Relaxed surfaces of HfSc4N4 (I4/m)

Miller indices refer to the conventional cell with roughly a = 7.0 Å, c = 4.4 Å. A slab's termination, or an adsorbate's site, needn't be the most stable one. Unless it was free, the lattice is the bulk crystal's, which may come from another functional.

A (001) slab with Sc8 beyond the crystal's formula (10 Hf, 40 N and 48 Sc atoms), relaxed in LDA:
98
Lattice="9.9549 0 0 0 9.9549 0 0 0 26.0844" pbc="T T F"
N 3.961 3.027 7.51
N 6.927 3.961 7.511
N 3.028 5.994 7.511
N 5.994 6.928 7.51
Sc 2.937 1.12 7.56
Sc 5.879 2.127 7.575
Sc 8.833 2.937 7.56
Sc 2.128 4.075 7.574
Hf 4.977 4.977 7.605
Sc 7.827 5.88 7.574
Sc 1.122 7.018 7.56
Sc 4.076 7.828 7.575
Sc 7.017 8.834 7.56
Hf 4.977 0 9.669
N 2.954 0.995 9.653
N 5.955 1.967 9.711
N 8.958 2.955 9.652
N 1.965 3.998 9.71
Hf 0 4.977 9.665
N 7.99 5.957 9.71
N 0.996 7 9.652
N 4 7.988 9.711
N 7.001 8.959 9.653
Sc 7.879 1.004 9.768
Sc 1.003 2.075 9.767
Sc 3.941 2.909 9.752
Sc 7.043 3.943 9.751
Sc 2.912 6.012 9.751
Sc 6.014 7.046 9.752
Sc 8.952 7.88 9.767
Sc 2.076 8.951 9.768
Sc 2.891 1.023 11.926
N 7.99 0.981 11.931
N 0.974 1.958 11.926
Sc 5.978 2.076 11.928
Sc 8.925 2.895 11.926
N 3.983 3.025 11.949
Sc 2.074 3.971 11.928
N 6.924 3.988 11.945
N 3.031 5.967 11.945
Sc 7.881 5.984 11.928
N 5.972 6.93 11.949
Sc 1.029 7.06 11.926
Sc 3.977 7.879 11.928
N 8.98 7.996 11.926
Sc 7.064 8.932 11.926
N 1.965 8.974 11.931
Hf 0 0 11.968
Hf 4.977 4.977 11.952
Hf 4.977 0 14.116
N 8.96 3.025 14.135
N 1.946 3.988 14.139
Hf 0 4.977 14.133
N 8.009 5.967 14.139
N 0.995 6.93 14.135
N 3.013 0.981 14.154
Sc 7.869 1.023 14.158
N 5.952 1.958 14.158
Sc 1.001 2.076 14.157
Sc 3.948 2.895 14.158
Sc 7.051 3.971 14.156
Sc 2.903 5.984 14.156
Sc 6.007 7.06 14.158
Sc 8.954 7.879 14.157
N 4.003 7.996 14.158
Sc 2.086 8.932 14.158
N 6.942 8.974 14.154
Sc 2.901 1.004 16.316
Sc 5.98 2.075 16.318
Sc 8.918 2.909 16.332
Sc 2.065 3.943 16.333
Sc 7.89 6.012 16.333
Sc 1.037 7.046 16.332
Sc 3.975 7.88 16.318
Sc 7.054 8.951 16.316
Hf 0 0 16.415
N 7.931 0.995 16.431
N 0.978 1.967 16.374
N 3.981 2.955 16.432
N 6.942 3.998 16.374
Hf 4.977 4.977 16.419
N 3.013 5.957 16.374
N 5.974 7 16.432
N 8.977 7.988 16.374
N 2.024 8.959 16.431
Sc 7.915 1.12 18.524
Sc 0.901 2.127 18.51
Sc 3.856 2.937 18.524
Sc 7.105 4.075 18.51
Hf 0 4.977 18.479
Sc 2.849 5.88 18.51
Sc 6.099 7.018 18.524
Sc 9.054 7.828 18.51
Sc 2.04 8.834 18.524
N 8.938 3.027 18.575
N 1.95 3.961 18.573
N 8.005 5.994 18.573
N 1.017 6.928 18.575

A (001) slab (5 Hf, 20 N and 20 Sc atoms), relaxed in LDA:
45
Lattice="7.0391 0 0 0 7.0391 0 0 0 23.8675" pbc="T T F"
Hf 0 0 7.494
N 2.065 0.688 7.503
N 6.351 2.065 7.503
N 0.688 4.974 7.503
N 4.974 6.351 7.503
Sc 4.284 1.314 7.562
Sc 1.314 2.756 7.562
Sc 5.725 4.284 7.562
Sc 2.756 5.725 7.562
Sc 2.194 0.754 9.734
N 4.22 1.423 9.69
Sc 6.285 2.194 9.734
N 1.423 2.819 9.69
Hf 3.52 3.52 9.703
N 5.616 4.22 9.69
Sc 0.754 4.845 9.734
N 2.819 5.616 9.69
Sc 4.845 6.285 9.734
Hf 0 0 11.934
N 2.079 0.687 11.934
Sc 4.273 1.334 11.934
N 6.352 2.079 11.934
Sc 1.334 2.766 11.934
Sc 5.705 4.273 11.934
N 0.687 4.96 11.934
Sc 2.766 5.705 11.934
N 4.96 6.352 11.934
Sc 2.194 0.754 14.134
Sc 6.285 2.194 14.134
Sc 0.754 4.845 14.134
Sc 4.845 6.285 14.134
N 4.22 1.423 14.178
N 1.423 2.819 14.178
Hf 3.52 3.52 14.164
N 5.616 4.22 14.178
N 2.819 5.616 14.178
Sc 4.284 1.314 16.306
Sc 1.314 2.756 16.306
Sc 5.725 4.284 16.306
Sc 2.756 5.725 16.306
Hf 0 0 16.374
N 2.065 0.688 16.365
N 6.351 2.065 16.365
N 0.688 4.974 16.365
N 4.974 6.351 16.365

A (001) slab with HfN2Sc12 beyond the crystal's formula (10 Hf, 38 N and 48 Sc atoms), relaxed in LDA:
96
Lattice="9.9549 0 0 0 9.9549 0 0 0 26.0844" pbc="T T F"
Sc 4.101 7.787 7.423
N 3.961 3.032 7.512
N 6.934 3.96 7.512
N 3.021 5.997 7.507
N 6 6.925 7.492
Sc 2.972 1.1 7.558
Sc 5.874 2.142 7.562
Sc 8.832 2.94 7.559
Sc 2.133 4.068 7.554
Sc 7.827 5.87 7.554
Sc 1.129 7.023 7.559
Sc 7.004 8.837 7.556
Hf 4.977 4.977 7.704
Hf 4.991 0.054 9.616
N 2.961 0.976 9.648
N 8.965 2.947 9.646
Hf 9.941 4.977 9.646
N 0.999 7.02 9.644
N 6.992 8.97 9.645
N 5.962 1.946 9.717
Sc 3.936 2.908 9.75
Sc 7.05 3.932 9.749
N 1.957 4.006 9.708
Sc 2.864 5.96 9.745
N 7.987 5.962 9.706
Sc 6.073 7.029 9.736
Sc 7.893 1.002 9.766
Sc 1.005 2.076 9.761
Sc 8.948 7.888 9.764
Sc 1.979 9.01 9.766
Sc 2.906 1.007 11.918
N 7.99 0.979 11.927
N 0.979 1.972 11.926
Sc 5.982 2.075 11.935
Sc 8.924 2.899 11.925
N 3.983 3.027 11.944
Sc 2.072 3.965 11.927
N 6.928 3.989 11.945
Hf 4.974 4.986 11.923
N 3.026 5.978 11.928
Sc 7.892 5.983 11.929
N 5.959 6.942 11.925
Sc 1.029 7.062 11.927
N 8.973 7.996 11.929
Sc 7.049 8.931 11.92
N 1.982 8.963 11.93
Sc 3.974 7.894 12.014
Hf 0 9.949 11.952
Hf 4.978 0.006 14.133
Sc 1.003 2.061 14.07
N 8.005 5.966 14.139
N 0.995 6.928 14.141
Sc 8.95 7.88 14.149
N 2.995 0.992 14.154
Sc 7.883 1.024 14.164
N 5.96 1.959 14.155
Sc 3.948 2.893 14.157
N 8.973 3.013 14.16
N 1.951 3.977 14.157
Sc 7.04 3.972 14.156
Hf 0.003 4.969 14.161
Sc 2.906 5.989 14.158
Sc 6.008 7.056 14.159
N 3.998 7.983 14.158
Sc 2.071 8.948 14.166
N 6.942 8.976 14.158
Sc 2.999 0.945 16.319
Sc 5.984 2.067 16.32
Sc 8.86 2.926 16.348
Sc 2.113 3.995 16.339
Sc 7.882 6.023 16.335
Sc 1.041 7.047 16.335
Sc 3.973 7.878 16.324
Sc 7.039 8.953 16.319
N 7.94 0.985 16.439
N 3.979 2.935 16.44
N 6.945 3.993 16.378
Hf 4.992 4.978 16.438
N 3.02 5.949 16.376
N 5.967 7.008 16.438
N 8.97 8.008 16.367
N 2.017 8.979 16.437
Hf 9.941 9.901 16.468
Hf 0 4.977 18.38
Sc 7.928 1.118 18.528
Sc 3.849 2.932 18.525
Sc 7.105 4.085 18.53
Sc 2.844 5.887 18.531
Sc 6.101 7.014 18.525
Sc 9.058 7.813 18.522
Sc 2.005 8.855 18.526
N 8.932 3.03 18.593
N 1.956 3.958 18.578
N 7.999 5.995 18.572
N 1.017 6.922 18.573
Sc 0.876 2.168 18.661

A (001) slab with HfN2Sc4 beyond the crystal's formula (10 Hf, 38 N and 40 Sc atoms), relaxed in LDA:
88
Lattice="7.0391 0 0 0 14.0783 0 0 0 23.8675" pbc="T T F"
Hf 0.004 -0.001 7.5
N 2.073 0.686 7.505
N 6.351 2.078 7.499
Sc 5.772 4.179 7.538
N 0.678 4.998 7.499
Hf 0.082 7.105 7.492
N 2.062 7.728 7.466
N 6.344 9.098 7.494
N 0.693 12.017 7.508
N 4.979 13.388 7.504
Sc 4.28 1.301 7.567
Sc 1.341 2.74 7.575
Sc 2.682 5.681 7.553
Sc 4.242 8.453 7.57
Sc 1.319 9.837 7.577
Sc 5.726 11.331 7.569
Sc 2.757 12.766 7.568
Sc 2.195 0.756 9.739
N 4.223 1.419 9.691
Sc 6.289 2.189 9.738
N 1.424 2.817 9.693
Hf 3.519 3.528 9.688
N 5.611 4.22 9.672
Sc 0.735 4.855 9.725
N 2.821 5.62 9.681
Sc 2.192 7.793 9.731
N 4.222 8.456 9.693
Sc 6.286 9.219 9.729
N 1.423 9.866 9.701
Hf 3.52 10.556 9.703
N 5.618 11.264 9.696
Sc 0.753 11.884 9.742
N 2.821 12.659 9.694
Sc 4.848 13.321 9.739
Sc 4.839 6.288 9.767
Hf 0 0 11.934
N 2.08 0.684 11.933
Sc 4.272 1.336 11.932
N 6.353 2.081 11.931
Sc 1.335 2.772 11.931
Sc 5.703 4.269 11.931
N 0.682 4.963 11.933
Sc 2.764 5.7 11.933
N 4.959 6.353 11.925
Hf 0 7.039 11.934
N 2.08 7.726 11.943
Sc 4.275 8.378 11.934
N 6.357 9.115 11.935
Sc 1.336 9.81 11.936
Sc 5.704 11.306 11.936
N 0.686 11.997 11.936
Sc 2.767 12.742 11.936
N 4.959 13.394 11.935
Sc 2.191 0.757 14.128
Sc 6.286 2.195 14.125
Sc 0.753 4.859 14.138
Sc 4.847 6.286 14.137
Sc 2.201 7.79 14.101
Sc 6.304 9.224 14.142
Sc 0.75 11.89 14.129
Sc 4.845 13.322 14.129
N 4.218 1.419 14.173
N 1.421 2.814 14.172
Hf 3.519 3.522 14.165
N 5.616 4.212 14.166
N 2.817 5.623 14.174
N 4.218 8.459 14.186
N 1.428 9.858 14.196
Hf 3.52 10.551 14.18
N 5.615 11.261 14.174
N 2.816 12.659 14.176
Sc 4.282 1.312 16.3
Sc 1.313 2.747 16.298
Sc 5.72 4.241 16.291
Sc 2.797 5.625 16.297
Sc 4.357 8.397 16.314
Sc 1.268 9.899 16.329
Sc 5.698 11.338 16.293
Sc 2.759 12.777 16.3
Hf 7.035 0.001 16.368
N 2.06 0.691 16.363
N 6.346 2.061 16.36
N 0.695 4.98 16.373
N 4.977 6.35 16.402
Hf 6.957 6.973 16.375
N 6.361 9.08 16.368
N 0.688 12 16.369
N 4.966 13.393 16.363

A (001) slab with HfSc4 beyond the crystal's formula (10 Hf, 36 N and 40 Sc atoms), relaxed in LDA:
86
Lattice="9.9549 0 0 0 9.9549 0 0 0 23.8675" pbc="T T F"
Hf 0.174 0.064 7.463
N 0.976 1.947 7.48
N 3.999 3.037 7.519
N 6.913 4 7.507
Hf 4.939 5.005 7.541
N 3.003 5.967 7.497
N 5.961 6.94 7.489
Sc 1.127 7.007 7.543
Sc 6.955 8.857 7.542
N 1.95 8.988 7.47
Sc 2.946 1.045 7.594
Sc 5.907 2.158 7.552
Sc 8.963 2.985 7.581
Sc 2.09 3.951 7.58
Sc 7.809 5.897 7.554
Sc 3.962 7.879 7.58
Hf 4.987 0.003 9.69
N 3.009 0.995 9.713
N 5.968 1.982 9.684
Sc 1.011 2.07 9.739
N 8.962 2.988 9.694
Sc 7.056 3.947 9.744
N 1.979 3.993 9.705
Hf 9.953 4.982 9.691
Sc 2.898 5.996 9.749
N 7.979 5.967 9.681
N 0.986 6.963 9.671
Sc 5.994 7.053 9.736
Sc 8.941 7.885 9.748
N 3.989 7.981 9.701
Sc 2.078 8.944 9.734
N 6.969 8.964 9.661
Sc 7.886 1.004 9.753
Sc 3.947 2.901 9.757
Hf 0 0 11.934
Sc 2.905 1.018 11.943
N 7.999 0.982 11.927
Sc 5.987 2.068 11.933
Sc 8.938 2.901 11.935
N 3.987 3.025 11.945
Sc 2.068 3.97 11.94
N 6.931 3.985 11.935
Hf 4.977 4.977 11.934
N 3.024 5.97 11.932
Sc 7.887 5.985 11.927
N 5.968 6.93 11.923
Sc 1.017 7.053 11.933
Sc 3.968 7.887 11.935
N 8.972 8 11.917
Sc 7.05 8.937 11.924
N 1.956 8.972 11.941
N 0.983 1.955 11.951
Sc 7.877 1.011 14.134
Sc 1.014 2.07 14.12
Sc 3.961 2.902 14.132
Sc 7.057 3.959 14.119
Sc 2.899 6.008 14.123
Sc 6.007 7.054 14.11
Sc 8.944 7.885 14.128
Sc 2.069 8.95 14.114
N 2.986 0.991 14.207
N 5.966 1.973 14.166
N 8.969 2.991 14.197
N 1.976 3.988 14.186
Hf 0.002 4.973 14.177
N 7.976 5.962 14.163
N 0.993 6.967 14.174
N 3.987 7.972 14.184
N 6.946 8.96 14.154
Hf 4.968 9.952 14.177
Sc 3 1.098 16.326
Sc 5.993 2.076 16.288
Sc 8.827 2.948 16.324
Sc 2.145 4.058 16.313
Hf 5.016 4.95 16.327
Sc 7.865 6.004 16.288
N 5.956 6.918 16.349
Sc 0.992 6.97 16.286
Sc 4.048 7.797 16.315
Sc 7.009 8.91 16.274
N 8.005 0.967 16.398
N 3.994 3.015 16.379
N 6.951 3.988 16.37
N 3.042 5.955 16.36
N 8.979 8.008 16.388
Hf 9.78 9.891 16.405
